Relaxed structures: ZrO

In ZrO, a fraction x of the Zr atoms was replaced by Hf. Every composition used one cell of 12 atoms with 6 of these sites, and the atoms and the lattice relaxed.

HfZr2O3 (P-62c), relaxed in PBEsol (our DFT code):
{"group": "P-62c", "cell": {"a": 5.224, "c": 6.324}, "sites": [["Hf", "2c", "1/3", "2/3", 0.25], ["O", "6g", 0, 0.4102, 0], ["Zr", "2a", 0, 0, 0], ["Zr", "2d", "1/3", "2/3", 0.75]]}

HfZr2O3 (P-62c), relaxed in HSE06 (our DFT code):
{"group": "P-62c", "cell": {"a": 5.24, "c": 6.351}, "sites": [["Hf", "2c", "1/3", "2/3", 0.25], ["O", "6g", 0, 0.4089, 0], ["Zr", "2a", 0, 0, 0], ["Zr", "2d", "1/3", "2/3", 0.75]]}

HfZrO2 (P321), relaxed in optB88-vdW (VASP):
{"group": "P321", "cell": {"a": 5.265, "c": 6.372}, "sites": [["Hf", "1b", 0, 0, 0.5], ["Hf", "2d", "1/3", "2/3", 0.2493], ["O", "3e", 0, 0.4095, 0], ["O", "3f", 0, 0.4034, 0.5], ["Zr", "1a", 0, 0, 0], ["Zr", "2d", "1/3", "2/3", 0.7504]]}

HfZrO2 (P321), relaxed in OFR2 (VASP):
{"group": "P321", "cell": {"a": 5.223, "c": 6.316}, "sites": [["Hf", "1b", 0, 0, 0.5], ["Hf", "2d", "1/3", "2/3", 0.2494], ["O", "3e", 0, 0.4098, 0], ["O", "3f", 0, 0.4036, 0.5], ["Zr", "1a", 0, 0, 0], ["Zr", "2d", "1/3", "2/3", 0.7504]]}

HfZrO2 (P321), relaxed in LAK (VASP):
{"group": "P321", "cell": {"a": 5.29, "c": 6.438}, "sites": [["Hf", "1b", 0, 0, 0.5], ["Hf", "2d", "1/3", "2/3", 0.2493], ["O", "3e", 0, 0.4092, 0], ["O", "3f", 0, 0.4017, 0.5], ["Zr", "1a", 0, 0, 0], ["Zr", "2d", "1/3", "2/3", 0.7504]]}

HfO (P-62m), relaxed in optB88-vdW (VASP):
{"group": "P-62m", "cell": {"a": 5.224, "c": 3.173}, "sites": [["Hf", "1a", 0, 0, 0], ["Hf", "2d", "1/3", "2/3", 0.5], ["O", "3f", 0, 0.5927, 0]]}

HfO (P-62m), relaxed in OFR2 (VASP):
{"group": "P-62m", "cell": {"a": 5.179, "c": 3.141}, "sites": [["Hf", "1a", 0, 0, 0], ["Hf", "2d", "1/3", "2/3", 0.5], ["O", "3f", 0, 0.4074, 0]]}

HfO (P-62m), relaxed in LAK (VASP):
{"group": "P-62m", "cell": {"a": 5.24, "c": 3.198}, "sites": [["Hf", "1a", 0, 0, 0], ["Hf", "2d", "1/3", "2/3", 0.5], ["O", "3f", 0, 0.5936, 0]]}
